Relaxed structures from a DFT study of these cases:
- the reaction O-H* + MoO2Cl2 → O-MoO2Cl* + HCl at a full inhibitor layer of hexamethyldisilazane (bound by SiMe3(NHSiMe3) + H* → SiC3H9* + SiC3H11N; 2.8 per nm²), less one molecule per cell, on amorphous SiO2 with 4.1 OH per nm²
- MoO2Cl2 adsorbed on a full inhibitor layer of hexamethyldisilazane (bound by SiMe3(NHSiMe3) + H* → SiC3H9* + SiC3H11N; 2.8 per nm²), less one molecule per cell, on amorphous SiO2 with 4.1 OH per nm²
- the reaction O-[C3H9Si]* + MoO2Cl2 → O-MoO2Cl* + [C3H9Si]Cl at a full inhibitor layer of hexamethyldisilazane (bound by SiMe3(NHSiMe3) + H* → SiC3H9* + SiC3H11N; 2.8 per nm²), less one molecule per cell, on amorphous SiO2 with 4.1 OH per nm²
- the reaction O-H* + MoO2Cl2 → O-MoO2Cl* + HCl at a full inhibitor layer of hexamethyldisilazane (bound by SiMe3(NHSiMe3) + H* → SiC3H9* + SiC3H11N; 2.8 per nm²) on amorphous SiO2 with 4.1 OH per nm²
- MoO2Cl2 adsorbed on a full inhibitor layer of hexamethyldisilazane (bound by SiMe3(NHSiMe3) + H* → SiC3H9* + SiC3H11N; 2.8 per nm²) on amorphous SiO2 with 4.1 OH per nm²
- the reaction O-[C3H9Si]* + MoO2Cl2 → O-MoOCl2(O[C3H9Si])* at a full inhibitor layer of hexamethyldisilazane (bound by SiMe3(NHSiMe3) + H* → SiC3H9* + SiC3H11N; 2.8 per nm²) on amorphous SiO2 with 4.1 OH per nm²

They can include metastable forms and reference structures, such as a clean host or a free molecule. Learned potentials proposed many of the starting structures, and made any amorphous part.

A slab (C9H36O60Si32), relaxed in r2SCAN+rVV10 with the first 34 atoms held:
137
Lattice="12.0481 0 0 -0.1842 12.0409 0 0 0 27.5" pbc="T T F"
H 6.495 8.504 6
H 1.397 2.37 6.221
H 5.891 4.253 6.189
H 11.44 11.547 6.235
O 0.269 11.591 6.618
O 0.771 2.226 6.933
O 8.161 3.645 7.092
H 10.633 4.226 7.212
Si 6.606 3.958 7.436
Si 6.571 8.685 7.449
Si 0.771 0.764 7.654
O 7.192 10.182 7.743
H 2.94 4.14 7.884
Si 9.444 3.98 8.027
O 5.941 2.668 8.148
O 7.549 7.546 8.092
O 5.076 8.57 8.086
O 2.237 0.405 8.21
O 6.488 5.182 8.481
O 9.145 0.083 8.704
O 11.695 0.874 8.784
O 9.067 5.368 8.81
O 3.884 10.753 8.875
O 9.703 2.679 8.951
Si 7.654 6.183 8.968
Si 7.948 10.878 9
Si 3.326 0.06 9.347
Si 10.2 1.178 9.301
Si 4.285 9.267 9.312
O 8.806 9.659 9.647
O 2.968 8.441 9.835
O 6.863 11.426 10.101
O 5.329 9.28 10.562
O 2.308 11.819 10.685
Si 3.013 4.302 9.327
O 3.041 5.898 9.452
O 4.472 1.16 9.661
Si 5.356 2.515 9.656
O 4.373 3.74 9.991
O 1.795 3.617 10.149
O 7.289 6.453 10.515
Si 2.861 7.019 10.569
O 6.543 2.639 10.76
O 10.337 1.098 10.907
Si 9.213 9.478 11.211
O 1.415 6.775 11.26
O 10.694 10.011 11.499
O 11.738 3.274 11.556
O 4.139 7.038 11.584
O 9.043 3.185 11.748
Si 1.306 3.326 11.669
O 9.007 7.96 11.703
Si 7.115 11.474 11.719
Si 10.452 2.371 11.918
Si 7.669 7.079 11.943
Si 4.971 8.406 11.919
Si 7.601 2.462 11.966
Si 1.994 0.294 12.129
O 7.899 0.879 12.071
O 8.205 10.368 12.091
O 1.972 1.929 12.199
O 0.31 11.832 12.37
O 6.41 7.965 12.53
O 1.715 4.582 12.642
Si 1.184 6.129 12.737
Si 11.382 10.637 12.824
O 5.917 11.213 12.783
O 3.989 9.258 12.876
O 7.979 5.951 13.048
O 11.726 6.138 13.331
O 2.74 11.623 13.256
O 10.694 1.873 13.425
O 7.071 2.873 13.442
O 0.189 9.393 13.41
O 1.946 7.219 13.688
O 10.302 11.311 13.846
Si 3.351 10.287 13.956
Si 1.135 8.481 14.362
Si 5.93 11.32 14.428
Si 10.214 0.756 14.493
Si 8.347 6.164 14.622
H 4.246 3.5 14.678
O 9.71 7.038 14.713
O 6.09 0.847 14.807
O 8.668 1.145 14.826
Si 7.264 1.947 14.778
H 5.205 4.982 14.778
H 6.638 7.567 14.825
H 1.895 1.759 14.935
Si 11.24 6.543 14.856
O 2.27 9.504 14.883
O 4.519 10.739 14.956
O 7.121 10.523 15.147
H 0.836 3.161 15.178
C 4.613 4.272 15.36
O 8.719 4.796 15.39
O 7.113 6.919 15.356
O 0.131 7.763 15.412
C 1.391 2.37 15.688
H 8.044 4.162 15.713
H 3.741 4.807 15.747
O 11.028 0.852 15.858
H 10.565 4.783 15.926
O 11.387 5.295 15.871
O 7.035 2.912 16.061
H 2.166 2.854 16.285
H 9.946 10.119 16.288
H 9.218 8.522 16.448
H 1.319 11.255 16.576
Si 5.617 3.546 16.746
Si 0.27 1.355 16.767
C 9.21 9.535 16.846
Si 7.53 10.307 16.767
H 4.426 1.374 16.941
H 6.122 8.279 17.11
H 8.605 0.527 17.345
C 0.947 11.874 17.397
H 6.847 0.479 17.524
H 6.716 5.646 17.466
H 5.239 9.759 17.516
C 4.692 2.188 17.619
C 6.212 9.264 17.568
C 7.58 11.946 17.656
H 11.21 3.306 17.811
H 9.539 9.495 17.888
H 1.989 0.098 18.02
H 3.766 2.593 18.036
C 6.199 4.822 17.959
H 0.275 11.257 17.998
C 11.636 2.367 18.171
H 5.268 1.775 18.449
H 5.348 5.245 18.499
H 6.453 9.115 18.625
H 10.857 1.82 18.707
H 6.873 4.379 18.696
H 7.687 11.749 18.727
H 0.372 2.62 18.888

A slab (C9H36O60Si32), relaxed in r2SCAN+rVV10 with the first 34 atoms held:
137
Lattice="12.0481 0 0 -0.1842 12.0409 0 0 0 27.5" pbc="T T F"
H 6.495 8.504 6
H 1.397 2.37 6.221
H 5.891 4.253 6.189
H 11.44 11.547 6.235
O 0.269 11.591 6.618
O 0.771 2.226 6.933
O 8.161 3.645 7.092
H 10.633 4.226 7.212
Si 6.606 3.958 7.436
Si 6.571 8.685 7.449
Si 0.771 0.764 7.654
O 7.192 10.182 7.743
H 2.94 4.14 7.884
Si 9.444 3.98 8.027
O 5.941 2.668 8.148
O 7.549 7.546 8.092
O 5.076 8.57 8.086
O 2.237 0.405 8.21
O 6.488 5.182 8.481
O 9.145 0.083 8.704
O 11.695 0.874 8.784
O 9.067 5.368 8.81
O 3.884 10.753 8.875
O 9.703 2.679 8.951
Si 7.654 6.183 8.968
Si 7.948 10.878 9
Si 3.326 0.06 9.347
Si 10.2 1.178 9.301
Si 4.285 9.267 9.312
O 8.806 9.659 9.647
O 2.968 8.441 9.835
O 6.863 11.426 10.101
O 5.329 9.28 10.562
O 2.308 11.819 10.685
Si 3.013 4.302 9.327
O 3.04 5.898 9.452
O 4.472 1.161 9.661
Si 5.356 2.516 9.656
O 4.373 3.74 9.99
O 1.795 3.616 10.149
O 7.289 6.453 10.516
Si 2.86 7.019 10.569
O 6.542 2.639 10.759
O 10.337 1.099 10.907
Si 9.212 9.479 11.211
O 1.414 6.775 11.26
O 10.693 10.013 11.501
O 11.738 3.275 11.556
O 4.139 7.038 11.584
O 9.041 3.186 11.745
Si 1.306 3.326 11.669
O 9.007 7.962 11.704
Si 7.114 11.476 11.719
Si 10.451 2.374 11.916
Si 7.671 7.079 11.943
Si 4.971 8.406 11.919
Si 7.601 2.464 11.965
Si 1.994 0.294 12.13
O 7.898 0.88 12.071
O 8.204 10.369 12.091
O 1.97 1.929 12.201
O 0.31 11.832 12.372
O 6.41 7.963 12.531
O 1.717 4.583 12.642
Si 1.185 6.13 12.737
Si 11.38 10.639 12.827
O 5.916 11.215 12.782
O 3.991 9.258 12.877
O 7.985 5.951 13.046
O 11.727 6.135 13.333
O 2.741 11.624 13.256
O 10.69 1.877 13.423
O 7.071 2.877 13.44
O 0.184 9.395 13.416
O 1.946 7.223 13.686
O 10.3 11.315 13.847
Si 3.353 10.287 13.956
Si 1.134 8.482 14.363
Si 5.928 11.325 14.427
Si 10.21 0.761 14.493
Si 8.352 6.159 14.621
H 4.246 3.519 14.672
O 9.713 7.036 14.718
O 6.085 0.852 14.804
O 8.665 1.15 14.827
Si 7.26 1.951 14.776
H 5.202 5.002 14.782
H 6.631 7.546 14.821
H 1.892 1.801 14.94
Si 11.244 6.541 14.86
O 2.27 9.505 14.882
O 4.52 10.74 14.956
O 7.122 10.534 15.147
H 0.812 3.188 15.177
C 4.612 4.287 15.359
O 8.726 4.789 15.386
O 7.116 6.909 15.356
O 0.133 7.761 15.415
C 1.374 2.404 15.69
H 8.048 4.161 15.712
H 3.739 4.817 15.749
O 11.025 0.861 15.856
H 10.571 4.778 15.925
O 11.39 5.294 15.876
O 7.029 2.916 16.059
H 2.139 2.898 16.293
H 9.269 8.598 16.358
H 9.965 10.217 16.36
H 1.332 11.284 16.558
Si 5.614 3.554 16.743
Si 0.264 1.372 16.764
C 9.225 9.572 16.84
Si 7.532 10.316 16.766
H 4.408 1.388 16.938
H 6.17 8.258 17.108
H 8.561 0.553 17.349
C 0.958 11.895 17.384
H 6.805 0.465 17.532
H 6.735 5.641 17.471
H 5.245 9.718 17.489
C 4.68 2.201 17.615
C 6.229 9.248 17.56
C 7.551 11.953 17.662
H 11.135 3.276 17.829
H 9.522 9.449 17.886
H 2 0.125 18.005
H 3.757 2.613 18.031
C 6.2 4.826 17.96
H 0.293 11.27 17.985
C 11.62 2.362 18.179
H 5.252 1.785 18.446
H 5.348 5.263 18.487
H 6.459 9.115 18.621
H 10.884 1.779 18.739
H 6.858 4.376 18.706
H 7.665 11.758 18.733
H 0.362 2.658 18.874

A slab (C9Cl2H36MoO62Si32), relaxed in r2SCAN+rVV10 with the first 34 atoms held:
142
Lattice="12.0481 0 0 -0.1842 12.0409 0 0 0 27.5" pbc="T T F"
H 6.495 8.504 6
H 1.397 2.37 6.221
H 5.891 4.253 6.189
H 11.44 11.547 6.235
O 0.269 11.591 6.618
O 0.771 2.226 6.933
O 8.161 3.645 7.092
H 10.633 4.226 7.212
Si 6.606 3.958 7.436
Si 6.571 8.685 7.449
Si 0.771 0.764 7.654
O 7.192 10.182 7.743
H 2.94 4.14 7.884
Si 9.444 3.98 8.027
O 5.941 2.668 8.148
O 7.549 7.546 8.092
O 5.076 8.57 8.086
O 2.237 0.405 8.21
O 6.488 5.182 8.481
O 9.145 0.083 8.704
O 11.695 0.874 8.784
O 9.067 5.368 8.81
O 3.884 10.753 8.875
O 9.703 2.679 8.951
Si 7.654 6.183 8.968
Si 7.948 10.878 9
Si 3.326 0.06 9.347
Si 10.2 1.178 9.301
Si 4.285 9.267 9.312
O 8.806 9.659 9.647
O 2.968 8.441 9.835
O 6.863 11.426 10.101
O 5.329 9.28 10.562
O 2.308 11.819 10.685
Si 3.013 4.305 9.33
O 3.034 5.9 9.463
O 4.471 1.162 9.662
Si 5.358 2.515 9.657
O 4.375 3.741 9.989
O 1.797 3.625 10.157
O 7.302 6.446 10.522
Si 2.858 7.024 10.578
O 6.546 2.638 10.759
O 10.341 1.096 10.907
Si 9.221 9.477 11.205
O 1.413 6.782 11.281
O 10.705 10.015 11.463
O 11.744 3.272 11.566
O 4.136 7.044 11.593
O 9.052 3.182 11.74
Si 1.311 3.332 11.678
O 9.018 7.96 11.71
Si 7.122 11.471 11.719
Si 10.458 2.366 11.922
Si 7.676 7.08 11.949
Si 4.973 8.412 11.921
Si 7.61 2.462 11.962
Si 2.004 0.309 12.129
O 7.902 0.877 12.07
O 8.215 10.366 12.086
O 1.989 1.943 12.207
O 0.313 11.861 12.359
O 6.417 7.974 12.521
O 1.712 4.589 12.657
Si 1.187 6.133 12.757
Si 11.387 10.655 12.785
O 5.932 11.197 12.786
O 3.99 9.267 12.874
O 7.983 5.969 13.077
O 0.223 9.417 13.345
O 2.756 11.644 13.252
O 10.694 1.865 13.428
O 7.095 2.882 13.438
O 11.722 6.117 13.367
O 1.926 7.234 13.71
O 10.282 11.3 13.793
Si 3.37 10.311 13.951
Si 1.149 8.537 14.338
Si 5.951 11.316 14.432
Si 10.212 0.733 14.483
H 4.263 3.28 14.461
H 5.122 4.823 14.544
Si 8.296 6.23 14.656
O 6.107 0.846 14.788
O 8.678 1.157 14.836
Si 7.271 1.955 14.777
O 9.705 7.034 14.758
H 6.711 7.795 14.803
Si 11.241 6.61 14.85
O 2.278 9.542 14.876
O 4.536 10.745 14.956
H 1.766 2.016 15.137
C 4.539 4.104 15.125
O 7.134 10.516 15.16
O 7.099 7.084 15.324
H 0.548 3.259 15.444
H 3.621 4.606 15.44
O 0.088 7.887 15.386
O 8.583 4.904 15.527
H 7.912 4.209 15.728
O 11.048 0.742 15.829
C 1.189 2.515 15.922
O 6.989 2.931 16.042
O 11.552 5.504 16.005
H 9.947 10.143 16.349
H 9.224 8.541 16.531
H 1.534 11.413 16.506
H 1.898 3.042 16.563
Si 5.486 3.517 16.613
O 2.202 6.166 16.782
Si 7.521 10.323 16.797
Si 0.17 1.278 16.873
H 4.349 1.314 16.866
C 9.206 9.562 16.904
H 9.18 5.285 17.175
H 6.129 8.288 17.171
H 8.56 0.57 17.336
H 6.4 5.728 17.282
Mo 0.662 5.988 17.442
C 1.012 11.848 17.362
H 6.803 0.491 17.518
C 4.602 2.154 17.516
H 5.218 9.767 17.504
C 6.196 9.289 17.595
C 7.548 11.977 17.655
C 5.889 4.9 17.776
H 0.392 11.064 17.804
H 3.672 2.551 17.932
H 9.521 9.537 17.952
H 1.953 0.086 18.1
H 10.693 2.822 18.069
H 4.957 5.297 18.188
C 11.322 1.972 18.34
H 5.194 1.781 18.354
Cl 9.536 5.679 18.377
O 0.786 4.678 18.482
H 6.509 4.56 18.608
Cl 0.31 7.838 18.697
H 6.413 9.181 18.662
H 7.661 11.801 18.729
H 10.679 1.2 18.771
H 12.01 2.312 19.116

A slab (C9ClH35MoO62Si32), relaxed in r2SCAN+rVV10 with the first 34 atoms held:
140
Lattice="12.0481 0 0 -0.1842 12.0409 0 0 0 27.5" pbc="T T F"
H 6.495 8.504 6
H 1.397 2.37 6.221
H 5.891 4.253 6.189
H 11.44 11.547 6.235
O 0.269 11.591 6.618
O 0.771 2.226 6.933
O 8.161 3.645 7.092
H 10.633 4.226 7.212
Si 6.606 3.958 7.436
Si 6.571 8.685 7.449
Si 0.771 0.764 7.654
O 7.192 10.182 7.743
H 2.94 4.14 7.884
Si 9.444 3.98 8.027
O 5.941 2.668 8.148
O 7.549 7.546 8.092
O 5.076 8.57 8.086
O 2.237 0.405 8.21
O 6.488 5.182 8.481
O 9.145 0.083 8.704
O 11.695 0.874 8.784
O 9.067 5.368 8.81
O 3.884 10.753 8.875
O 9.703 2.679 8.951
Si 7.654 6.183 8.968
Si 7.948 10.878 9
Si 3.326 0.06 9.347
Si 10.2 1.178 9.301
Si 4.285 9.267 9.312
O 8.806 9.659 9.647
O 2.968 8.441 9.835
O 6.863 11.426 10.101
O 5.329 9.28 10.562
O 2.308 11.819 10.685
Si 3.01 4.303 9.33
O 3.021 5.898 9.469
O 4.47 1.163 9.662
Si 5.358 2.517 9.659
O 4.374 3.743 9.989
O 1.794 3.617 10.155
O 7.301 6.46 10.517
Si 2.854 7.025 10.582
O 6.544 2.639 10.764
O 10.346 1.102 10.907
Si 9.222 9.482 11.204
O 1.412 6.785 11.295
O 10.707 10.026 11.453
O 11.745 3.278 11.58
O 4.136 7.042 11.591
Si 1.314 3.329 11.678
O 9.024 7.967 11.71
Si 7.122 11.472 11.718
O 9.048 3.181 11.751
Si 10.457 2.368 11.926
Si 7.685 7.082 11.947
Si 4.977 8.408 11.922
Si 7.606 2.46 11.971
Si 2.01 0.308 12.129
O 7.907 0.876 12.066
O 8.214 10.367 12.087
O 1.991 1.941 12.208
O 0.322 11.855 12.368
O 6.416 7.959 12.53
O 1.734 4.584 12.654
Si 1.203 6.125 12.77
Si 11.393 10.649 12.779
O 5.928 11.2 12.78
O 3.991 9.262 12.876
O 8.016 5.953 13.042
O 2.769 11.648 13.25
O 0.225 9.4 13.327
O 10.698 1.853 13.427
O 7.082 2.864 13.449
O 11.752 6.076 13.415
O 1.935 7.234 13.72
O 10.291 11.284 13.796
Si 3.373 10.311 13.949
Si 1.152 8.54 14.333
Si 5.952 11.311 14.426
Si 10.215 0.719 14.476
H 4.258 3.409 14.617
Si 8.36 6.084 14.63
H 5.235 4.883 14.666
O 6.106 0.835 14.799
O 8.68 1.128 14.831
Si 7.277 1.938 14.786
O 9.717 6.982 14.777
H 6.622 7.457 14.842
Si 11.259 6.598 14.883
O 2.268 9.558 14.874
O 4.542 10.733 14.956
H 1.762 1.929 15.094
O 7.138 10.505 15.142
H 0.619 3.264 15.285
C 4.625 4.206 15.27
O 8.763 4.708 15.336
O 7.126 6.83 15.372
O 0.088 7.9 15.389
H 3.762 4.773 15.626
H 8.103 4.109 15.736
O 11.063 0.731 15.82
C 1.207 2.521 15.829
O 7.035 2.881 16.08
O 11.625 5.541 16.085
H 1.941 3.048 16.443
H 9.941 10.111 16.366
H 9.208 8.508 16.472
Si 5.59 3.523 16.705
O 2.319 6.488 16.714
Si 7.504 10.276 16.771
Si 0.103 1.426 16.855
H 4.364 1.367 16.895
C 9.188 9.514 16.886
H 1.434 11.513 16.861
H 6.091 8.239 17.054
H 8.518 0.517 17.351
H 6.664 5.632 17.441
Mo 0.829 6.094 17.395
H 6.763 0.417 17.536
C 6.181 9.213 17.534
H 5.209 9.708 17.492
C 1.066 0.033 17.62
C 4.634 2.182 17.57
H 10.6 3.17 17.664
C 7.514 11.911 17.665
C 6.116 4.82 17.92
H 9.481 9.454 17.938
H 3.708 2.61 17.967
C 11.152 2.345 18.123
H 0.217 11.373 18.131
H 1.791 0.401 18.35
H 5.186 1.767 18.415
O 1.117 4.771 18.389
H 5.236 5.257 18.399
H 10.426 1.668 18.579
H 6.418 9.036 18.587
H 6.743 4.387 18.702
Cl 0.113 7.768 18.728
H 7.63 11.718 18.736
H 11.778 2.757 18.915

A slab (C9H36O60Si32), relaxed in r2SCAN+rVV10 with the first 34 atoms held:
137
Lattice="12.0481 0 0 -0.1842 12.0409 0 0 0 27.5" pbc="T T F"
H 6.495 8.504 6
H 1.397 2.37 6.221
H 5.891 4.253 6.189
H 11.44 11.547 6.235
O 0.269 11.591 6.618
O 0.771 2.226 6.933
O 8.161 3.645 7.092
H 10.633 4.226 7.212
Si 6.606 3.958 7.436
Si 6.571 8.685 7.449
Si 0.771 0.764 7.654
O 7.192 10.182 7.743
H 2.94 4.14 7.884
Si 9.444 3.98 8.027
O 5.941 2.668 8.148
O 7.549 7.546 8.092
O 5.076 8.57 8.086
O 2.237 0.405 8.21
O 6.488 5.182 8.481
O 9.145 0.083 8.704
O 11.695 0.874 8.784
O 9.067 5.368 8.81
O 3.884 10.753 8.875
O 9.703 2.679 8.951
Si 7.654 6.183 8.968
Si 7.948 10.878 9
Si 3.326 0.06 9.347
Si 10.2 1.178 9.301
Si 4.285 9.267 9.312
O 8.806 9.659 9.647
O 2.968 8.441 9.835
O 6.863 11.426 10.101
O 5.329 9.28 10.562
O 2.308 11.819 10.685
Si 3.013 4.303 9.325
O 3.043 5.899 9.449
O 4.471 1.16 9.661
Si 5.354 2.516 9.655
O 4.371 3.739 9.992
O 1.792 3.617 10.142
O 7.292 6.453 10.516
Si 2.861 7.018 10.567
O 6.542 2.64 10.755
O 10.335 1.099 10.908
Si 9.212 9.483 11.214
O 1.413 6.772 11.255
O 10.689 10.022 11.51
O 11.738 3.273 11.556
O 4.139 7.036 11.582
O 9.039 3.188 11.745
Si 1.306 3.325 11.663
O 9.009 7.965 11.706
Si 7.112 11.478 11.719
Si 10.448 2.374 11.916
Si 7.675 7.078 11.944
Si 4.973 8.403 11.918
Si 7.598 2.466 11.963
Si 1.996 0.293 12.131
O 7.896 0.883 12.071
O 8.2 10.37 12.093
O 1.973 1.929 12.194
O 0.31 11.835 12.381
O 6.411 7.959 12.531
O 1.718 4.581 12.637
Si 1.183 6.127 12.732
Si 11.377 10.645 12.838
O 5.912 11.217 12.779
O 3.994 9.253 12.878
O 7.993 5.95 13.045
O 11.726 6.131 13.329
O 2.742 11.618 13.254
O 10.682 1.881 13.425
O 7.062 2.883 13.435
O 0.177 9.398 13.427
O 1.944 7.222 13.678
O 10.303 11.325 13.864
Si 3.353 10.283 13.954
Si 1.132 8.477 14.362
Si 5.923 11.33 14.424
Si 10.197 0.773 14.5
H 1.083 2.271 14.62
H 4.26 3.509 14.633
Si 8.356 6.148 14.622
O 9.719 7.023 14.726
O 6.069 0.858 14.797
O 8.647 1.153 14.822
Si 7.245 1.957 14.772
H 5.167 5.018 14.791
H 6.627 7.527 14.813
Si 11.25 6.527 14.859
O 2.273 9.496 14.88
O 4.518 10.737 14.957
O 7.121 10.547 15.145
C 4.588 4.273 15.343
O 8.727 4.775 15.382
O 7.118 6.898 15.354
O 0.138 7.748 15.415
H 2.44 2.006 15.708
C 1.403 2.344 15.661
H 8.044 4.156 15.716
H 3.692 4.766 15.728
O 10.99 0.9 15.875
H 1.369 3.402 15.929
H 10.597 4.747 15.915
O 11.407 5.277 15.87
O 7.012 2.919 16.056
H 9.304 8.671 16.265
H 9.979 10.292 16.416
H 1.267 11.198 16.431
Si 5.588 3.547 16.733
Si 0.285 1.32 16.751
C 9.236 9.603 16.823
Si 7.536 10.329 16.763
H 4.471 1.335 16.944
H 6.212 8.249 17.108
C 0.926 11.784 17.287
H 8.533 0.577 17.351
H 6.687 5.643 17.459
H 5.256 9.694 17.476
H 6.78 0.459 17.552
C 4.658 2.188 17.6
C 6.249 9.242 17.555
C 7.537 11.961 17.667
H 3.689 2.575 17.929
H 11.237 3.209 17.914
C 6.161 4.823 17.95
H 9.51 9.397 17.862
H 0.247 11.157 17.87
H 1.803 11.994 17.906
C 11.732 2.285 18.223
H 5.19 1.833 18.485
H 5.307 5.252 18.481
H 6.475 9.12 18.618
H 6.827 4.378 18.693
H 7.665 11.761 18.735
H 11.024 1.7 18.816
H 0.516 2.563 18.875

A slab (C9Cl2H36MoO62Si32), relaxed in r2SCAN+rVV10 with the first 34 atoms held:
142
Lattice="12.0481 0 0 -0.1842 12.0409 0 0 0 27.5" pbc="T T F"
H 6.495 8.504 6
H 1.397 2.37 6.221
H 5.891 4.253 6.189
H 11.44 11.547 6.235
O 0.269 11.591 6.618
O 0.771 2.226 6.933
O 8.161 3.645 7.092
H 10.633 4.226 7.212
Si 6.606 3.958 7.436
Si 6.571 8.685 7.449
Si 0.771 0.764 7.654
O 7.192 10.182 7.743
H 2.94 4.14 7.884
Si 9.444 3.98 8.027
O 5.941 2.668 8.148
O 7.549 7.546 8.092
O 5.076 8.57 8.086
O 2.237 0.405 8.21
O 6.488 5.182 8.481
O 9.145 0.083 8.704
O 11.695 0.874 8.784
O 9.067 5.368 8.81
O 3.884 10.753 8.875
O 9.703 2.679 8.951
Si 7.654 6.183 8.968
Si 7.948 10.878 9
Si 3.326 0.06 9.347
Si 10.2 1.178 9.301
Si 4.285 9.267 9.312
O 8.806 9.659 9.647
O 2.968 8.441 9.835
O 6.863 11.426 10.101
O 5.329 9.28 10.562
O 2.308 11.819 10.685
Si 2.998 4.294 9.329
O 3.017 5.89 9.458
O 4.479 1.16 9.667
Si 5.36 2.521 9.67
O 4.364 3.739 9.989
O 1.781 3.594 10.144
O 7.303 6.451 10.515
Si 2.86 7.018 10.572
O 6.517 2.672 10.821
O 10.31 1.073 10.908
Si 9.25 9.493 11.195
O 1.417 6.779 11.274
O 10.746 9.994 11.446
O 11.733 3.216 11.588
O 4.149 7.029 11.573
Si 1.302 3.294 11.668
O 9.031 7.982 11.697
Si 7.115 11.449 11.726
O 9.043 3.15 11.805
Si 7.675 7.126 11.918
Si 4.966 8.407 11.913
Si 10.447 2.314 11.953
Si 7.587 2.456 12.024
Si 2.012 0.282 12.137
O 7.833 0.872 12.095
O 8.269 10.404 12.083
O 1.991 1.915 12.206
O 0.328 11.815 12.369
O 6.427 8.018 12.477
O 1.706 4.558 12.631
Si 1.176 6.102 12.733
Si 11.443 10.576 12.787
O 5.954 11.117 12.813
O 3.963 9.241 12.86
O 7.994 6.042 13.061
O 11.708 6.122 13.311
O 0.264 9.323 13.32
O 2.75 11.605 13.266
O 10.691 1.773 13.445
O 7.147 2.835 13.562
O 1.955 7.145 13.72
O 10.369 11.188 13.844
Si 3.343 10.255 13.959
Si 1.144 8.429 14.35
Si 10.261 0.621 14.506
Si 5.938 11.234 14.46
Si 8.213 6.405 14.634
H 7.352 4.401 14.732
O 6.123 0.764 14.828
O 8.693 0.914 14.795
H 5.045 3.885 14.754
H 3.374 4.432 14.809
Si 7.347 1.805 14.853
H 0.701 2.798 14.916
Si 11.321 6.426 14.892
O 9.749 6.749 14.923
H 7.263 8.471 14.884
O 2.269 9.457 14.879
H 2.06 1.662 14.979
O 4.509 10.69 14.966
H 4.676 5.582 15.132
O 7.229 7.546 15.169
O 7.087 10.392 15.217
C 4.355 4.547 15.278
O 7.773 5.007 15.365
O 0.097 7.757 15.384
C 1.357 2.238 15.586
O 11.778 5.211 15.835
O 11.052 0.704 15.883
H 11.16 4.48 16.012
H 1.928 2.974 16.148
O 7.221 2.685 16.192
H 1.299 11.036 16.34
O 9.886 3.377 16.449
H 9.33 8.637 16.467
H 4.328 1.714 16.622
H 9.911 10.305 16.55
Si 0.351 1.165 16.735
Si 7.466 10.248 16.879
C 9.198 9.592 16.972
Si 4.218 4.153 17.09
Mo 8.424 3.779 17.224
H 6.162 8.156 17.231
C 1.052 11.643 17.21
H 8.427 0.505 17.432
H 1.881 4.895 17.416
C 4.208 2.336 17.511
H 6.663 0.409 17.561
H 5.196 9.598 17.586
C 6.19 9.152 17.67
H 1.986 11.854 17.737
C 7.41 11.904 17.721
H 3.023 6.191 17.765
C 2.845 5.119 17.881
H 0.429 11.035 17.872
H 3.272 2.062 18.001
Cl 5.948 4.95 18.04
Cl 8.995 5.9 17.97
H 9.466 9.444 18.023
H 11.768 3.147 18.119
H 5.025 2.104 18.196
C 11.913 2.079 18.282
H 10.986 1.682 18.704
O 8.449 2.94 18.678
H 6.415 9.044 18.735
H 7.498 11.732 18.798
H 2.771 4.903 18.949
H 0.645 1.959 19.039
